Relaxed surfaces of Nb5Mo (C2/m)

Miller indices refer to the conventional cell with roughly a = 13.9 Å, b = 4.7 Å, c = 8.0 Å, beta = 124.6°. A slab's termination, or an adsorbate's site, needn't be the most stable one. Unless it was free, the lattice is the bulk crystal's, which may come from another functional.

A (010) slab (10 Mo and 50 Nb atoms), relaxed in r2SCAN:
60
Lattice="8.0696 0 0 -0.0654 11.4196 0 0 0 23.9159" pbc="T T F"
Nb 0 0 7.428
Nb -0.033 5.71 7.388
Nb 5.34 0.916 7.454
Mo 2.671 1.902 7.534
Nb 0.055 2.846 7.461
Nb 5.387 3.81 7.453
Nb 2.627 4.689 7.471
Nb 5.377 6.73 7.471
Nb 2.618 7.609 7.453
Nb 7.949 8.573 7.461
Mo 5.333 9.518 7.534
Nb 2.664 10.504 7.454
Nb 6.716 4.769 9.65
Nb 4.002 5.71 9.646
Nb 1.288 6.65 9.65
Nb 4.035 0 9.665
Nb 1.361 0.992 9.679
Nb 6.709 1.894 9.659
Nb 3.984 2.854 9.673
Mo 1.313 3.816 9.651
Mo 6.691 7.604 9.651
Nb 4.02 8.566 9.673
Nb 1.295 9.526 9.659
Nb 6.644 10.428 9.679
Nb 0 0 11.958
Nb 5.356 0.943 11.958
Mo 2.679 1.915 11.958
Nb 0.036 2.856 11.958
Nb 5.376 3.831 11.958
Nb 2.646 4.708 11.958
Nb -0.033 5.71 11.958
Nb 5.358 6.712 11.958
Nb 2.628 7.589 11.958
Nb 7.968 8.564 11.958
Mo 5.325 9.505 11.958
Nb 2.649 10.477 11.958
Nb 1.361 0.992 14.237
Nb 3.984 2.854 14.243
Nb 4.02 8.566 14.243
Nb 6.644 10.428 14.237
Nb 4.035 0 14.251
Nb 6.709 1.894 14.256
Mo 1.313 3.816 14.265
Nb 6.716 4.769 14.266
Nb 4.002 5.71 14.27
Nb 1.288 6.65 14.266
Mo 6.691 7.604 14.265
Nb 1.295 9.526 14.256
Mo 2.671 1.902 16.382
Nb 2.627 4.689 16.444
Nb 5.377 6.73 16.444
Mo 5.333 9.518 16.382
Nb 0 0 16.488
Nb 5.34 0.916 16.462
Nb 0.055 2.846 16.455
Nb 5.387 3.81 16.463
Nb -0.033 5.71 16.528
Nb 2.618 7.609 16.463
Nb 7.949 8.573 16.455
Nb 2.664 10.504 16.462

A (30-1) slab (10 Mo and 50 Nb atoms), relaxed in r2SCAN:
60
Lattice="4.5679 0 0 0 19.7174 0 0 0 24.1937" pbc="T T F"
Nb 2.284 16.42 7.434
Nb 0 1.712 7.505
Nb 0 4.886 7.511
Nb 2.284 6.568 7.489
Nb 0 8.277 7.525
Nb 0 11.39 7.515
Nb 2.284 13.134 7.49
Nb 0 14.793 7.502
Nb 0 18.051 7.504
Nb 2.284 19.709 7.509
Mo 2.284 3.283 7.622
Mo 2.284 9.849 7.571
Nb 2.284 8.235 9.74
Nb 2.284 11.46 9.734
Nb 0 13.132 9.741
Mo 0 16.426 9.723
Nb 0 0.009 9.757
Nb 2.284 1.652 9.8
Nb 0 3.285 9.789
Nb 2.284 4.913 9.804
Nb 0 6.552 9.763
Mo 0 9.842 9.757
Nb 2.284 14.824 9.763
Nb 2.284 18.019 9.764
Nb 0 14.824 12.041
Nb 0 18.014 12.046
Nb 0 1.685 12.148
Mo 2.284 3.283 12.141
Nb 2.284 6.588 12.11
Nb 0 8.226 12.101
Nb 2.284 9.85 12.097
Nb 0 11.474 12.093
Nb 2.284 13.111 12.084
Mo 2.284 16.417 12.053
Nb 2.284 19.708 12.097
Nb 0 4.875 12.153
Nb 2.284 1.68 14.429
Nb 2.284 4.875 14.431
Mo 0 9.857 14.437
Nb 0 13.148 14.431
Nb 2.284 14.787 14.389
Nb 0 16.415 14.405
Nb 2.284 18.048 14.394
Nb 0 19.69 14.437
Mo 0 3.273 14.471
Nb 0 6.568 14.453
Nb 2.284 8.24 14.459
Nb 2.284 11.464 14.454
Mo 2.284 9.85 16.622
Mo 2.284 16.416 16.571
Nb 0 1.648 16.689
Nb 0 4.907 16.692
Nb 2.284 6.566 16.704
Nb 0 8.309 16.678
Nb 0 11.423 16.669
Nb 2.284 13.131 16.704
Nb 0 14.814 16.683
Nb 0 17.988 16.689
Nb 2.284 19.708 16.685
Nb 2.284 3.279 16.76

A (31-3) slab (10 Mo and 50 Nb atoms), relaxed in r2SCAN:
60
Lattice="9.7759 0 0 -3.1328 9.2888 0 0 0 24.1457" pbc="T T F"
Nb 7.057 0.686 7.504
Nb 1.738 2.238 7.537
Nb 8.753 3.002 7.477
Nb 6.019 3.749 7.505
Nb 3.357 4.584 7.462
Nb 0.676 5.327 7.538
Nb -2.061 6.128 7.518
Nb 4.97 6.92 7.497
Nb -0.336 8.529 7.536
Nb -3.082 9.22 7.472
Mo 4.405 1.494 7.595
Mo 2.371 7.692 7.627
Mo 2.221 0.707 9.744
Nb -0.441 1.514 9.748
Nb 3.851 3.009 9.746
Mo 1.178 3.804 9.729
Nb 5.532 5.346 9.741
Nb 0.13 6.9 9.722
Nb 1.791 9.241 9.748
Nb 6.603 2.257 9.758
Nb -1.506 4.559 9.777
Nb 2.829 6.123 9.751
Nb -2.549 7.671 9.754
Nb 4.534 8.458 9.775
Nb 1.669 2.282 12.024
Nb -0.412 8.438 12.049
Nb 7.157 0.721 12.097
Nb 4.425 1.494 12.076
Mo -0.989 3.032 12.072
Nb 6.138 3.846 12.093
Nb 3.372 4.58 12.073
Nb 0.607 5.313 12.053
Mo -2.042 6.127 12.073
Nb 5.076 6.877 12.121
Nb 2.32 7.665 12.07
Nb -3.082 9.224 12.073
Nb 2.211 0.701 14.371
Nb -0.482 1.488 14.391
Nb 6.615 2.259 14.423
Nb 3.916 3.036 14.394
Nb 1.213 3.813 14.405
Nb -1.524 4.6 14.369
Mo 5.567 5.355 14.417
Nb 2.894 6.15 14.4
Nb 0.142 6.902 14.388
Nb 7.186 7.645 14.398
Mo 4.524 8.452 14.402
Nb 1.821 9.207 14.398
Mo 4.374 1.467 16.519
Nb 7.081 0.63 16.61
Nb 1.775 2.239 16.649
Nb -0.969 3.031 16.628
Nb 6.069 3.832 16.607
Nb 0.726 5.41 16.641
Nb 5.007 6.921 16.608
Mo 2.34 7.665 16.551
Nb -0.312 8.473 16.642
Nb 3.388 4.575 16.684
Nb -2.008 6.157 16.669
Nb -3.082 9.228 16.673

A (311) slab (10 Mo and 50 Nb atoms), relaxed in r2SCAN:
60
Lattice="9.2728 0 0 -0.1644 9.8014 0 0 0 24.1479" pbc="T T F"
Nb 2.184 1.543 7.542
Nb 6.975 1.495 7.504
Nb 4.559 3.12 7.481
Nb 2.164 4.729 7.55
Nb 6.868 4.724 7.502
Nb 4.499 6.376 7.474
Nb 9.105 6.411 7.468
Nb 2.122 7.998 7.54
Nb 6.809 8.072 7.512
Nb 4.437 9.664 7.522
Mo 9.158 3.133 7.609
Mo 9.049 9.663 7.624
Mo 2.231 3.126 9.737
Nb 4.471 4.778 9.74
Nb 9.18 4.751 9.74
Mo 2.16 6.392 9.727
Nb 6.809 6.393 9.735
Nb 2.121 9.662 9.735
Nb 4.555 1.483 9.758
Nb 9.211 1.517 9.756
Nb 6.832 3.125 9.771
Nb 4.438 7.996 9.784
Nb 9.105 8.028 9.751
Nb 6.738 9.659 9.771
Nb 2.217 4.793 12.014
Nb 2.273 1.489 12.06
Nb 6.841 1.452 12.134
Nb 4.529 3.123 12.074
Nb 9.165 3.123 12.074
Nb 6.785 4.757 12.088
Mo 4.477 6.384 12.058
Nb 9.097 6.39 12.06
Nb 2.2 8.012 12.054
Nb 6.694 8.035 12.094
Mo 4.416 9.663 12.09
Nb 9.069 9.657 12.087
Nb 4.587 1.468 14.408
Nb 9.151 1.495 14.408
Nb 2.226 3.121 14.377
Mo 6.827 3.12 14.411
Nb 9.12 4.729 14.392
Nb 4.503 4.762 14.39
Nb 2.156 6.388 14.377
Nb 6.773 6.385 14.413
Nb 9.062 8.019 14.397
Nb 4.456 8.051 14.364
Nb 2.085 9.654 14.413
Mo 6.734 9.655 14.421
Mo 9.173 3.112 16.539
Mo 9.117 6.384 16.524
Nb 2.19 1.521 16.646
Nb 6.894 1.516 16.598
Nb 6.874 4.703 16.606
Nb 2.083 4.751 16.644
Nb 4.457 6.383 16.626
Nb 2.085 7.975 16.636
Nb 6.771 8.049 16.608
Nb 4.498 3.126 16.666
Nb 9.061 9.636 16.68
Nb 4.395 9.671 16.674

A (40-1) slab (12 Mo and 60 Nb atoms), relaxed in r2SCAN:
72
Lattice="4.5679 0 0 0 26.7079 0 0 0 25.1311" pbc="T T F"
Nb 0 0.196 7.713
Nb 2.284 1.855 7.861
Nb 0 15.23 7.98
Mo 0 3.305 8.141
Mo 2.284 16.734 8.178
Nb 2.284 4.881 8.341
Nb 0 18.203 8.373
Nb 0 6.505 8.599
Nb 2.284 19.933 8.623
Nb 2.284 8.122 8.923
Nb 0 21.454 8.919
Nb 0 9.722 9.103
Nb 2.284 23.079 9.094
Nb 2.284 11.294 9.419
Nb 0 24.624 9.447
Nb 2.284 26.268 9.591
Nb 0 12.907 9.682
Nb 2.284 14.609 9.907
Nb 0 1.27 10.022
Mo 2.284 2.863 10.284
Mo 0 16.2 10.3
Nb 0 4.464 10.544
Nb 2.284 17.803 10.56
Nb 2.284 6.099 10.843
Nb 0 19.44 10.89
Nb 0 7.743 11.17
Nb 2.284 21.099 11.194
Mo 2.284 9.321 11.401
Mo 0 22.662 11.416
Nb 0 10.891 11.681
Nb 2.284 24.221 11.722
Nb 2.284 12.562 11.946
Nb 0 25.897 11.984
Nb 2.284 0.792 12.296
Nb 0 14.162 12.26
Nb 0 2.412 12.566
Nb 2.284 15.766 12.566
Nb 2.284 4.032 12.835
Nb 0 17.369 12.871
Nb 0 5.635 13.148
Nb 2.284 18.97 13.185
Nb 2.284 7.31 13.409
Nb 0 20.641 13.45
Mo 0 8.87 13.715
Mo 2.284 22.211 13.73
Nb 2.284 10.433 13.937
Nb 0 23.789 13.961
Nb 0 12.092 14.241
Nb 2.284 25.432 14.288
Nb 0 0.36 14.587
Nb 2.284 13.728 14.571
Mo 2.284 1.961 14.848
Mo 0 15.331 14.831
Nb 0 3.553 15.109
Nb 2.284 16.923 15.224
Nb 0 18.624 15.449
Nb 2.284 5.263 15.54
Nb 0 6.908 15.684
Nb 2.284 20.238 15.712
Nb 2.284 8.452 16.037
Nb 0 21.809 16.028
Nb 0 10.078 16.212
Nb 2.284 23.409 16.208
Nb 2.284 11.599 16.508
Nb 0 25.026 16.532
Nb 0 13.328 16.758
Nb 2.284 26.65 16.79
Mo 0 1.519 16.99
Mo 2.284 14.798 16.953
Nb 0 16.302 17.152
Nb 2.284 2.969 17.27
Nb 0 4.628 17.418

A (20-1) slab (4 Mo and 20 Nb atoms), relaxed in r2SCAN with the first 10 atoms held:
24
Lattice="4.5679 0 0 2.284 6.9727 0 0 0 27.3948" pbc="T T F"
Nb 4.568 3.948 11.254
Nb 2.284 2.341 11.79
Nb 4.568 0.734 12.327
Mo 4.568 6.209 12.892
Nb 2.284 4.7 13.397
Nb 4.568 3.102 13.998
Nb 2.284 1.545 14.549
Nb 4.568 0.025 15.094
Nb 4.568 5.478 15.639
Nb 2.284 3.922 16.191
Nb 2.284 0.721 7.701
Nb 2.284 6.142 8.069
Nb 4.568 4.664 8.473
Nb 2.284 3.146 9.099
Nb 4.568 1.591 9.519
Nb 4.568 6.956 10.216
Mo 2.284 5.438 10.679
Nb 4.568 2.343 16.781
Mo 2.284 0.816 17.277
Nb 2.284 6.257 17.904
Nb 4.568 4.681 18.398
Nb 2.284 3.085 18.914
Mo 4.568 1.639 19.3
Nb 2.284 0.199 19.723

A (11-1) slab (6 Mo and 30 Nb atoms), relaxed in r2SCAN:
36
Lattice="7.3372 0 0 1.5137 7.2161 0 0 0 25.4012" pbc="T T F"
Nb 5.269 4.145 7.532
Nb 1.046 0.73 7.591
Nb 7.591 6.046 7.597
Mo 3.134 2.41 7.658
Nb 5.997 1.728 8.691
Nb 0.873 3.54 8.747
Nb 3.064 5.373 8.662
Nb 5.28 7.176 8.716
Mo 1.598 1.142 10.049
Nb 3.747 2.925 10.046
Nb 5.984 4.741 10.004
Nb 8.251 6.554 10.04
Nb 4.513 0.518 11.408
Nb 6.762 2.345 11.402
Mo 1.578 4.119 11.381
Nb 3.773 5.922 11.372
Nb 2.258 1.715 12.699
Nb 4.493 3.488 12.701
Nb 6.729 5.262 12.702
Nb 1.582 7.096 12.701
Nb 5.214 1.055 14.029
Mo 7.409 2.858 14.021
Nb 2.224 4.631 13.999
Nb 4.474 6.459 13.993
Nb 0.736 0.422 15.362
Nb 3.003 2.235 15.397
Nb 5.24 4.051 15.355
Mo 7.388 5.834 15.353
Nb 5.923 1.604 16.739
Nb 0.776 3.437 16.655
Nb 2.989 5.248 16.71
Nb 5.22 7.017 16.685
Mo 5.853 4.567 17.744
Nb 1.396 0.93 17.805
Nb 7.941 6.246 17.81
Nb 3.718 2.832 17.869

A (001) slab (4 Mo and 20 Nb atoms), relaxed in r2SCAN with the first 12 atoms held:
24
Lattice="4.5679 0 0 -2.284 7.0105 0 0 0 26.2736" pbc="T T F"
Mo 0 0.001 10.705
Nb 2.284 2.341 10.697
Mo 0 4.681 10.688
Nb 0 2.347 12.311
Nb 2.284 4.713 12.289
Nb 0 6.984 12.296
Nb 0 0.006 14.003
Nb 2.284 2.347 13.962
Nb 0 4.682 13.983
Nb 2.284 0.006 15.654
Nb 0 2.38 15.67
Nb 2.284 4.651 15.677
Nb 2.284 2.335 7.594
Nb 0 4.72 7.558
Nb 2.284 6.97 7.558
Nb 0 2.338 9.061
Nb 2.284 4.694 9.092
Nb 0 6.996 9.099
Nb 0 0.01 17.329
Mo 2.284 2.35 17.299
Mo 0 4.679 17.307
Nb 2.284 0.014 18.742
Nb 0 2.434 18.716
Nb 2.284 4.593 18.719

A (10-1) slab (6 Mo and 30 Nb atoms), relaxed in r2SCAN:
36
Lattice="4.5679 0 0 0 11.4198 0 0 0 25.5846" pbc="T T F"
Nb 0 1.231 7.643
Nb 0 4.09 7.561
Nb 0 6.925 7.556
Mo 0 9.662 7.729
Nb 2.284 0.118 8.74
Nb 2.284 5.807 8.727
Nb 2.284 2.955 8.794
Nb 2.284 8.673 8.77
Mo 0 2.025 10.075
Nb 0 4.829 10.109
Nb 0 7.686 10.12
Nb 0 10.58 10.073
Nb 2.284 1.076 11.421
Mo 2.284 3.878 11.448
Nb 2.284 6.729 11.506
Nb 2.284 9.611 11.494
Nb 0 2.91 12.729
Nb 0 0.046 12.792
Nb 0 5.756 12.792
Nb 0 8.602 12.855
Nb 2.284 1.901 14.09
Nb 2.284 4.784 14.078
Mo 2.284 7.634 14.137
Nb 2.284 10.436 14.163
Nb 0 0.933 15.512
Nb 0 3.826 15.464
Nb 0 6.684 15.475
Mo 0 9.487 15.509
Nb 2.284 2.839 16.815
Nb 2.284 8.557 16.791
Nb 2.284 11.394 16.844
Nb 2.284 5.706 16.857
Mo 0 1.85 17.856
Nb 0 10.282 17.941
Nb 0 4.587 18.028
Nb 0 7.422 18.024

A (31-2) slab (16 Mo and 80 Nb atoms), relaxed in r2SCAN:
96
Lattice="9.8028 0 0 -0.1374 14.6738 0 0 0 26.4889" pbc="T T F"
Nb 3.166 2.85 7.68
Mo 6.364 3.004 7.817
Mo 9.724 3.115 7.763
Nb 4.749 5.045 8.266
Nb 1.484 5.057 8.265
Nb 8.085 5.068 8.251
Nb 4.621 12.373 8.337
Nb 8.057 12.35 8.328
Nb 1.424 12.25 8.365
Nb 3.02 14.54 8.838
Nb 6.316 14.547 8.846
Nb 9.582 14.536 8.807
Nb 3.128 7.241 8.854
Nb 6.387 7.234 8.865
Nb 9.657 7.259 8.853
Nb 1.464 9.381 9.534
Nb 4.711 9.374 9.515
Nb 8.031 9.363 9.508
Nb 1.507 2.213 9.629
Nb 8.078 2.212 9.596
Nb 4.786 2.18 9.657
Nb 6.341 11.649 10.219
Mo 9.606 11.649 10.266
Mo 3.067 11.654 10.256
Mo 3.148 4.386 10.387
Nb 6.412 4.4 10.423
Mo 9.684 4.414 10.448
Nb 1.427 13.83 10.995
Nb 4.667 13.832 11.042
Nb 7.931 13.86 10.998
Nb 1.515 6.551 11.105
Nb 4.736 6.576 11.145
Nb 8.021 6.583 11.132
Nb 6.371 8.751 11.747
Nb 3.154 1.416 11.81
Nb 6.431 1.432 11.817
Nb 9.705 1.41 11.795
Nb 3.103 8.731 11.751
Nb 9.632 8.724 11.766
Nb 1.464 10.943 12.443
Nb 1.536 3.686 12.532
Nb 7.964 10.949 12.463
Nb 4.694 10.974 12.473
Nb 4.76 3.706 12.576
Nb 8.054 3.679 12.572
Mo 3.046 13.14 13.174
Nb 9.575 13.15 13.156
Mo 6.316 13.152 13.176
Mo 3.126 5.877 13.313
Mo 6.396 5.89 13.315
Nb 9.669 5.88 13.333
Nb 4.819 0.65 13.913
Nb 1.525 0.676 13.917
Nb 8.043 0.669 13.957
Nb 1.477 8.08 14.026
Nb 4.747 8.055 14.016
Nb 7.977 8.086 14.046
Nb 3.147 2.924 14.672
Nb 6.425 2.939 14.678
Nb 9.676 2.945 14.694
Nb 3.07 10.279 14.742
Nb 6.338 10.299 14.738
Nb 9.612 10.305 14.723
Nb 4.705 12.453 15.344
Nb 4.774 5.197 15.447
Nb 1.42 12.447 15.357
Nb 7.926 12.478 15.384
Nb 1.51 5.17 15.491
Nb 8.014 5.199 15.494
Mo 9.56 14.616 16.041
Nb 3.03 14.63 16.066
Mo 6.294 14.643 16.102
Mo 6.374 7.375 16.233
Mo 9.638 7.38 16.223
Nb 3.1 7.381 16.27
Nb 4.793 2.175 16.832
Nb 1.5 2.144 16.893
Nb 8.072 2.143 16.86
Nb 7.977 9.649 16.955
Nb 1.41 9.666 16.981
Nb 4.73 9.655 16.974
Nb 3.125 4.482 17.643
Nb 3.054 11.795 17.623
Nb 6.313 11.788 17.635
Nb 9.587 11.771 17.636
Nb 6.421 4.49 17.651
Nb 9.662 4.493 17.682
Nb 8.018 6.78 18.124
Nb 1.384 6.679 18.161
Nb 4.82 6.656 18.152
Nb 1.356 13.961 18.238
Nb 4.692 13.985 18.222
Nb 7.957 13.973 18.224
Mo 9.657 1.241 18.726
Mo 3.215 1.352 18.672
Nb 6.413 1.506 18.809

A (310) slab (16 Mo and 80 Nb atoms), relaxed in r2SCAN:
96
Lattice="9.8028 0 0 -3.1061 14.6843 0 0 0 26.4888" pbc="T T F"
Nb 9.554 0.133 7.681
Mo -0.158 14.608 7.806
Mo 3.219 14.563 7.779
Nb 4.624 5.282 8.339
Nb 8.047 5.294 8.328
Nb -1.77 12.605 8.264
Nb 1.564 12.58 8.253
Nb 4.771 12.599 8.274
Nb 1.435 5.386 8.365
Nb -0.216 3.095 8.825
Nb 3.025 3.105 8.827
Nb 6.314 3.107 8.846
Nb -0.137 10.406 8.866
Nb 3.142 10.388 8.852
Nb 6.395 10.418 8.856
Nb 1.474 8.255 9.532
Nb 4.703 8.284 9.514
Nb 8.043 8.288 9.512
Nb 1.381 0.783 9.646
Nb 4.671 0.757 9.594
Nb 7.901 0.754 9.646
Nb 6.338 6.007 10.221
Mo -0.194 5.988 10.255
Mo 3.07 5.993 10.265
Nb -0.105 13.248 10.426
Mo 3.162 13.23 10.446
Mo 6.43 13.272 10.394
Nb 1.434 3.811 10.998
Nb 4.668 3.803 11.033
Nb 7.926 3.795 11.005
Nb -1.791 11.078 11.147
Nb 1.5 11.064 11.13
Nb 4.796 11.097 11.109
Nb 6.379 8.909 11.74
Nb 3.023 1.537 11.799
Nb 6.289 1.544 11.804
Nb -0.243 1.567 11.821
Nb -0.161 8.913 11.758
Nb 3.108 8.92 11.769
Nb 1.467 6.7 12.442
Nb 4.696 6.673 12.473
Nb 7.969 6.702 12.462
Nb 4.824 13.963 12.539
Nb -1.762 13.945 12.576
Nb 1.535 13.973 12.568
Nb -0.224 4.503 13.158
Mo 3.045 4.487 13.167
Mo 6.315 4.5 13.177
Mo -0.127 11.777 13.322
Nb 3.142 11.761 13.331
Mo 6.406 11.763 13.312
Nb 1.383 2.291 13.921
Nb 4.68 2.318 13.913
Nb 7.897 2.301 13.95
Nb -1.778 9.591 14.016
Nb 1.451 9.564 14.046
Nb 4.752 9.561 14.027
Nb 3.001 0.043 14.69
Nb 6.268 0.012 14.668
Nb 9.538 0.036 14.685
Nb -0.19 7.344 14.72
Nb 3.079 7.351 14.731
Nb 6.342 7.355 14.749
Nb 4.709 5.185 15.341
Nb 1.418 5.2 15.359
Nb 7.925 5.167 15.38
Nb -1.75 12.46 15.456
Nb 1.484 12.453 15.491
Nb 4.795 12.469 15.484
Mo -0.244 3.034 16.043
Nb 3.023 3.016 16.063
Mo 6.291 2.992 16.095
Mo -0.152 10.271 16.224
Mo 3.112 10.275 16.234
Nb 6.383 10.257 16.268
Nb 4.643 0.796 16.843
Nb 7.926 0.826 16.842
Nb 1.353 0.823 16.895
Nb 1.444 8.009 16.957
Nb 4.677 7.975 16.977
Nb 8.018 7.979 16.975
Nb 6.326 5.846 17.633
Nb -0.224 5.876 17.637
Nb 3.055 5.857 17.623
Nb 6.407 13.157 17.643
Nb -0.107 13.159 17.661
Nb 3.134 13.169 17.664
Nb 1.483 10.878 18.123
Nb 1.354 3.684 18.236
Nb 4.688 3.658 18.224
Nb 7.95 3.665 18.214
Nb -1.706 10.981 18.15
Nb 4.674 10.969 18.16
Mo -0.301 1.7 18.71
Mo 3.076 1.656 18.683
Nb 6.273 1.447 18.808

A (111) slab (8 Mo and 40 Nb atoms), relaxed in r2SCAN with the first 18 atoms held:
48
Lattice="7.3731 0 0 3.0367 8.7615 0 0 0 27.7512" pbc="T T F"
Nb 2.323 4.012 11.712
Nb 3.806 8.445 11.651
Mo 7.465 2.326 12.229
Nb 8.989 6.687 12.25
Nb 5.276 0.649 12.758
Nb 6.732 4.95 12.8
Mo 4.542 3.272 13.328
Nb 6.056 7.674 13.308
Nb 2.311 1.587 13.845
Nb 3.865 5.916 13.906
Nb 1.61 4.235 14.408
Nb 3.128 8.616 14.408
Nb 6.727 2.555 14.909
Nb 8.281 6.884 14.971
Nb 4.537 0.797 15.508
Mo 6.05 5.198 15.488
Nb 3.861 3.521 16.016
Nb 5.317 7.822 16.058
Nb 6.572 0.2 7.682
Nb 5.947 2.848 8.06
Nb 7.419 7.22 8.074
Nb 3.73 1.116 8.459
Nb 5.122 5.55 8.529
Nb 3.022 3.778 8.973
Mo 4.529 8.217 9.05
Nb 0.802 2.029 9.519
Nb 2.383 6.554 9.508
Nb 7.513 4.773 9.943
Mo 5.931 0.398 10.095
Nb 5.287 3.042 10.641
Nb 6.762 7.456 10.6
Nb 3.03 1.382 11.132
Nb 4.551 5.711 11.153
Nb 1.596 1.803 16.576
Mo 3.134 6.13 16.595
Nb 6.765 0.039 17.141
Nb 8.262 4.445 17.106
Nb 7.583 7.094 17.623
Nb 5.985 2.755 17.786
Nb 3.775 0.975 18.235
Nb 5.305 5.474 18.201
Mo 4.679 8.078 18.682
Nb 3.11 3.707 18.795
Nb 0.943 1.915 19.216
Nb 2.486 6.41 19.23
Mo 6.081 0.172 19.569
Nb 7.622 4.646 19.647
Nb 7.005 7.334 20.092

A (100) slab (4 Mo and 20 Nb atoms), relaxed in r2SCAN with the first 10 atoms held:
24
Lattice="4.5679 0 0 0 8.0696 0 0 0 26.1231" pbc="T T F"
Nb 2.284 6.642 11.083
Nb 0 2.651 11.16
Nb 2.284 3.969 12.092
Nb 0 8.004 12.092
Nb 0 5.288 13.023
Nb 2.284 1.296 13.1
Mo 0 2.619 14.002
Nb 2.284 6.633 13.981
Nb 2.284 3.898 14.948
Nb 0 8.043 14.945
Nb 0 5.305 7.718
Nb 0 2.574 8.408
Mo 2.284 6.654 8.469
Nb 2.284 4.061 9.238
Nb 0 7.905 9.262
Nb 2.284 1.372 10.06
Mo 0 5.29 10.227
Mo 2.284 1.292 15.852
Nb 0 5.268 16.009
Nb 0 2.543 16.803
Nb 2.284 6.743 16.809
Nb 2.284 4.008 17.66
Nb 0 7.947 17.714
Nb 2.284 1.366 18.371

A (110) slab (12 Mo and 60 Nb atoms), relaxed in r2SCAN:
72
Lattice="7.3731 0 0 1.5303 13.4612 0 0 0 27.5037" pbc="T T F"
Nb 2.75 3 7.652
Nb 0.595 1.295 7.939
Nb 5.097 8.058 8.01
Nb 2.886 6.099 8.24
Nb 7.507 12.965 8.236
Nb 0.664 4.357 8.462
Nb 5.28 11.047 8.574
Mo 3.09 9.331 8.839
Mo 5.858 2.601 8.908
Nb 8.131 7.669 9.098
Nb 3.6 0.884 9.174
Nb 5.856 5.858 9.432
Nb 2.948 12.56 9.469
Nb 8.188 10.775 9.752
Nb 3.595 4.034 9.888
Mo 5.903 9.044 10.203
Mo 1.374 2.292 10.255
Nb 6.597 0.56 10.628
Nb 3.646 7.305 10.559
Nb 1.374 5.537 10.912
Nb 5.892 12.27 10.882
Nb 3.699 10.476 11.222
Nb 6.575 3.719 11.26
Nb 1.446 8.738 11.563
Nb 4.326 1.986 11.667
Nb 6.564 7.001 11.972
Nb 2.104 0.257 12.054
Nb 4.343 5.172 12.332
Nb 1.449 11.907 12.347
Nb 2.077 3.375 12.728
Nb 6.586 10.12 12.67
Mo 4.38 8.382 13.015
Mo 7.263 1.642 13.093
Nb 2.132 6.647 13.388
Nb 6.565 13.36 13.442
Nb 7.282 4.859 13.752
Nb 4.36 11.589 13.752
Nb 5.058 3.071 14.116
Nb 2.156 9.819 14.061
Mo 7.3 8.076 14.411
Mo 2.811 1.335 14.488
Nb 5.113 6.343 14.776
Nb 2.134 13.058 14.834
Nb 2.848 4.545 15.172
Nb 7.272 11.272 15.157
Nb 5.087 9.46 15.45
Nb 0.626 2.717 15.532
Nb 2.865 7.731 15.837
Nb 5.745 0.979 15.94
Nb 7.989 5.998 16.244
Nb 5.022 12.703 16.281
Nb 5.816 4.18 16.591
Nb 2.829 10.909 16.621
Nb 3.545 2.412 16.944
Nb 7.967 9.157 16.876
Mo 5.816 7.425 17.249
Mo 1.287 0.673 17.301
Nb 3.596 5.684 17.615
Nb 7.906 12.404 17.752
Nb 5.773 10.619 18.035
Nb 1.334 3.859 18.072
Nb 3.591 8.833 18.33
Nb 6.433 2.048 18.406
Mo 1.332 7.116 18.596
Mo 4.1 0.386 18.665
Nb 3.441 12.131 18.93
Nb 6.527 5.36 19.042
Nb 4.304 3.618 19.263
Nb 1.213 10.214 19.267
Nb 2.093 1.659 19.494
Nb 6.595 8.422 19.565
Nb 4.441 6.718 19.852
